Relaxed crystal structures

Ta3GeC2 (P63/mmc), relaxed in r2SCAN:
{"group": "P6_3/mmc", "cell": {"a": 3.147, "c": 18.294}, "sites": [["Ta", "2a", 0, 0, 0], ["Ta", "4f", "1/3", "2/3", 0.1374], ["Ge", "2b", 0, 0, 0.25], ["C", "4f", "1/3", "2/3", 0.5711]]}

Ta3SiC2 (P63/mmc), relaxed in r2SCAN:
{"group": "P6_3/mmc", "cell": {"a": 3.155, "c": 17.813}, "sites": [["Ta", "2a", 0, 0, 0], ["Ta", "4f", "1/3", "2/3", 0.1415], ["Si", "2b", 0, 0, 0.25], ["C", "4f", "1/3", "2/3", 0.5728]]}

Hf3SiC2 (P63/mmc), relaxed in r2SCAN:
{"group": "P6_3/mmc", "cell": {"a": 3.293, "c": 18.54}, "sites": [["Hf", "2a", 0, 0, 0], ["Hf", "4f", "1/3", "2/3", 0.1387], ["Si", "2b", 0, 0, 0.25], ["C", "4f", "1/3", "2/3", 0.5741]]}

Lu3TlC2 (P63/mmc), relaxed in r2SCAN:
{"group": "P6_3/mmc", "cell": {"a": 3.504, "c": 21.643}, "sites": [["Lu", "2a", 0, 0, 0], ["Lu", "4f", "1/3", "2/3", 0.1228], ["Tl", "2b", 0, 0, 0.25], ["C", "4f", "1/3", "2/3", 0.5701]]}

Zr3TlC2 (P63/mmc), relaxed in r2SCAN:
{"group": "P6_3/mmc", "cell": {"a": 3.375, "c": 20.355}, "sites": [["Zr", "2a", 0, 0, 0], ["Zr", "4f", "1/3", "2/3", 0.1257], ["Tl", "2b", 0, 0, 0.25], ["C", "4f", "1/3", "2/3", 0.5696]]}

Hf3ZnC2 (P63/mmc), relaxed in r2SCAN:
{"group": "P6_3/mmc", "cell": {"a": 3.279, "c": 19.434}, "sites": [["Hf", "2a", 0, 0, 0], ["Hf", "4f", "1/3", "2/3", 0.1326], ["Zn", "2b", 0, 0, 0.25], ["C", "4f", "1/3", "2/3", 0.5715]]}
